Relaxed point defects in CsLaZnTe3 (Cmcm)

Each is one defect in a periodic cell, named by the atoms that it adds and removes. Nearby atoms may have rearranged, and its site needn't be the most stable one. Unless it was free, the lattice is the bulk crystal's, which may come from another functional.

Zn in place of one Te atom (Cs8La8Te23Zn9, charge +1, atomic moments summing to 0.5 μB), loosely relaxed in r2SCAN+rVV10:
48
Lattice="-6.8214 8.303 0 -11.369 -8.303 0 2.2738 8.303 12.1382" pbc="T T T"
La -9.127 -0.116 0.002
La -4.633 -0.117 0
Te -11.387 2.031 0.749
Te -15.876 2.009 0.757
Te -6.868 2.03 0.767
Te -2.301 2.016 0.78
Cs -11.364 -4.117 2.803
Cs -13.644 4.241 2.93
Cs -9.101 4.243 2.925
Cs -4.541 4.226 2.924
Te -4.549 -1.002 3.033
Zn -15.906 0.635 3.004
Zn -6.836 0.64 3.009
Zn -2.273 0.624 3.04
Zn -11.369 0.659 3
Te -6.82 7.302 3.036
Te -13.618 -1.015 3.062
Te -9.125 -1.008 3.072
Te -15.906 2.128 5.211
Te -11.36 2.134 5.209
Te -6.795 2.132 5.198
Te -2.243 2.118 5.233
La -13.654 0.083 6.028
La -9.042 0.108 6.043
La -11.34 8.292 6.046
La -6.803 8.281 6.056
Te -13.701 6.179 6.77
Te -9.071 6.164 6.795
Te -4.454 6.177 6.818
Zn -0.022 7.101 8.149
Cs -11.357 4.022 8.906
Cs -4.589 12.317 8.935
Cs -6.764 4.003 8.978
Zn -13.582 7.528 9.042
Te -8.944 0.988 9.067
Cs -2.316 3.915 9.054
Zn -9.078 7.542 9.06
Zn -4.6 7.533 9.082
Te -11.35 9.169 9.092
Te -6.822 9.19 9.108
Te -2.391 9.302 9.071
Zn 0.007 8.891 10.277
Te -0.023 6.178 10.972
Te -13.628 6.049 11.233
Te -9.092 6.057 11.254
Te -4.582 6.067 11.279
La -11.358 8.163 12.117
La -4.494 16.488 12.12

Zn in place of one Te atom (Cs8La8Te23Zn9, charge -3, atomic moments summing to 0.4 μB), loosely relaxed in r2SCAN+rVV10:
48
Lattice="-6.8214 8.303 0 -11.369 -8.303 0 2.2738 8.303 12.1382" pbc="T T T"
La -9.066 0.038 0.04
La -0.067 0.037 0.044
La -4.567 -0.019 0.377
Te -9.093 -6.174 0.81
Te -11.406 2.134 0.813
Te -6.895 2.186 0.772
Te -2.231 2.203 0.762
Cs -11.391 -4.036 3.033
Zn -4.547 -1.271 3.032
Te -13.661 -0.942 3.035
Te -9.187 -0.95 3.037
Zn -15.924 0.65 3.037
Zn -11.389 0.645 3.03
Zn -6.34 0.613 3.038
Zn -2.763 0.611 3.028
Cs -4.57 4.24 3.037
Cs -9.096 4.341 3.03
Cs -13.652 4.371 3.039
Te -6.758 7.361 3.035
Te -15.906 2.132 5.262
Te -11.397 2.122 5.254
Te -6.891 2.19 5.302
Te -2.226 2.192 5.297
La -4.559 -0.02 5.689
La -9.058 0.034 6.025
La -6.88 8.342 6.028
La -2.28 8.323 6.135
Te -9.114 6.189 6.845
Te -13.668 6.175 6.872
Te -4.569 6.216 6.886
Te 0.005 6.197 6.891
Cs -6.826 4.024 9.036
Te -11.389 9.212 8.999
Te -9.106 0.954 9.103
Cs -11.393 4.019 9.114
Cs -2.303 4.017 9.113
Zn -13.647 7.607 9.077
Zn -9.123 7.611 9.058
Zn -4.555 7.621 9.144
Zn -0.017 7.613 9.14
Te -6.841 9.259 9.101
Te -2.283 9.212 9.203
Cs -4.55 12.318 9.17
Te -13.667 6.21 11.339
Te -9.088 6.193 11.308
Te -4.566 6.177 11.347
Te -6.832 14.489 11.349
La -11.373 8.324 12.071

Zn in place of one Cs atom (Cs7La8Te24Zn9, charge +1), relaxed in r2SCAN+rVV10:
48
Lattice="-6.8214 8.303 0 -11.369 -8.303 0 2.2738 8.303 12.1382" pbc="T T T"
La -9.102 0.133 0.007
La -4.53 0.127 0
Te -11.44 2.228 0.795
Te -6.783 2.252 0.812
Te -9.243 -6.2 0.969
Te -2.033 2.16 0.998
Te -13.441 -1.042 3.035
Te -4.668 -0.943 3.025
Te -9.134 -0.839 3.031
Zn -15.6 0.476 3.019
Zn -2.495 0.547 3.043
Zn -11.35 0.808 3.029
Zn -6.911 0.809 3.033
Zn 0.054 1.838 3.021
Cs -9.159 4.328 3.026
Cs -4.406 4.32 3.043
Cs -13.816 4.366 3.009
Te -6.798 7.292 3.029
Te -16.099 2.127 5.04
Te -2.081 2.137 5.114
Te -11.44 2.239 5.254
Te -6.786 2.246 5.256
La -13.64 0.059 6.053
La -9.111 0.135 6.051
La -4.552 0.103 6.063
La -6.817 8.169 6.124
Te -13.65 6.302 6.829
Te -11.38 -2.01 6.861
Te -9.164 6.22 6.881
Te -4.488 6.195 6.917
Cs -11.352 4.078 9.04
Cs -4.568 12.42 9.036
Te -9.083 1.006 9.127
Cs -2.264 4.078 9.149
Zn -13.625 7.676 9.081
Zn -9.095 7.68 9.108
Zn -4.534 7.687 9.118
Zn -0.006 7.685 9.085
Te -11.371 9.336 9.102
Te -6.807 9.319 9.061
Te -2.281 9.351 9.093
Cs -6.823 4.106 9.16
Te -13.572 6.167 11.275
Te -0.071 6.226 11.31
Te -9.075 6.278 11.33
Te -4.523 6.318 11.374
La -11.348 8.334 12.136
La -4.525 16.459 12.065

Zn in place of one La atom (Cs8La7Te24Zn9, charge -2, atomic moments summing to 0.5 μB), relaxed in r2SCAN+rVV10:
48
Lattice="-6.8214 8.303 0 -11.369 -8.303 0 2.2738 8.303 12.1382" pbc="T T T"
Zn -6.83 8.291 0.002
Te -2.126 1.999 0.743
Te -9.212 -6.238 0.758
Te -11.373 2.123 0.795
Te -6.796 2.096 0.781
Cs -13.708 4.255 2.942
Cs -4.473 4.255 2.867
Te -6.787 7.335 2.903
Cs -11.371 -4.037 2.999
Te -4.57 -0.974 3.042
Te -13.619 -0.929 3.034
Zn -2.209 0.645 2.982
Zn -15.968 0.691 2.98
Zn -11.362 0.707 3.035
Zn -6.82 0.682 3.02
Cs -9.072 4.307 2.958
Te -9.1 -0.918 3.078
Te -2.266 2.095 5.232
Te -6.792 2.151 5.229
Te -15.928 2.103 5.258
Te -11.388 2.159 5.252
La -6.828 8.225 5.931
La -4.549 0.004 6.068
La -2.277 8.306 6.068
La -9.094 0.086 6.199
Te -13.655 6.219 6.901
Te -9.13 6.159 6.907
Te -4.534 6.15 6.883
Te 0.008 6.208 6.877
Zn -9.1 7.63 9.115
Zn -4.555 7.602 9.102
Zn 0.052 7.633 9.147
Te -6.817 9.228 9.056
Te -2.302 9.246 9.099
Te -11.352 9.285 9.093
Cs -4.549 12.349 9.139
Te -9.129 0.982 9.221
Cs -6.849 4.007 9.182
Cs -2.21 4.059 9.196
Zn -13.716 7.666 9.154
Cs -11.445 4.057 9.27
Te -4.543 6.189 11.344
Te -9.123 6.218 11.353
Te -13.791 6.311 11.393
Te -6.7 14.559 11.371
La -11.501 8.335 12.136
La -6.823 8.307 12.136
La -2.144 8.284 12.136
